Cs2Cu2ZrTe4 (C2)

Cs2Cu2ZrTe4 was derived from Cs2Cu2ZrTe4 (C222; itself a constructed crystal) by rearranging the Cu and Zr atoms into a pattern of space group C2.

The geometry is from r2SCAN (VASP, 500 eV cutoff) under symmetry constraints. Single-point runs followed with the hybrid HSE06 (VASP). Values from PBEsol (VASP) and the machine-learned potential PET-OMAD-S follow a separate relaxation.

Computing times, on virtual CPUs of a shared Intel Xeon server
Method | k-points | One run
r2SCAN (VASP) | 3×3×3 | not given
r2SCAN (GPAW) | 3×3×3 | 36 min on 8 CPUs
PBEsol (VASP) | 3×3×3 | not given
HSE06 (VASP) | 2×2×2 | not given
PET-OMAD-S | n/a | under 1 s on 1 CPU
One run is the wall time to compute the 18-atom cell from scratch, at fixed geometry with those k-points, plus any analysis of its bands, orbitals and charges, which differs between methods.

Spin-orbit coupling is left out of the properties listed below, though the crystal holds Te.

The crystal is monoclinic (C2). Its primitive cell in POSCAR format:
Cs2Cu2ZrTe4
1.0
8.4779 0.0261 0
2.3923 -5.8428 -6.3083
-2.3923 5.8428 -6.3083
Cu Zr Te Cs
4 2 8 4
Direct
0.0307 0.9934 0.9903
0.9693 0.4903 0.4934
0 0.5198 0.0198
0 0.736 0.236
0 0.9849 0.4849
0 0.267 0.767
0.8093 0.5664 0.711
0.8091 0.036 0.1855
0.1907 0.211 0.0664
0.1909 0.6855 0.536
0.1987 0.7039 0.0477
0.1928 0.206 0.5493
0.8013 0.5477 0.2039
0.8072 0.0493 0.706
0.5029 0.8646 0.8883
0.4971 0.3883 0.3646
0.5 0.3865 0.8865
0.5 0.8635 0.3635

Band gap (eV): r2SCAN gives 0.07, HSE06 gives 0.36, PBEsol gives 0.00
Formation energy (eV/atom): r2SCAN gives −0.803, PBEsol gives −0.627, PET-OMAD-S gives −0.626
Volume per atom (Å³): r2SCAN gives 34.76, PBEsol gives 32.68, PET-OMAD-S gives 32.73

The r2SCAN gap is so narrow that the bands may be crossed or inverted.

At 0 K, PET-OMAD-S finds a vibration that is very soft or unstable. In r2SCAN another ordering, of space group P2, lies 122 meV/atom lower.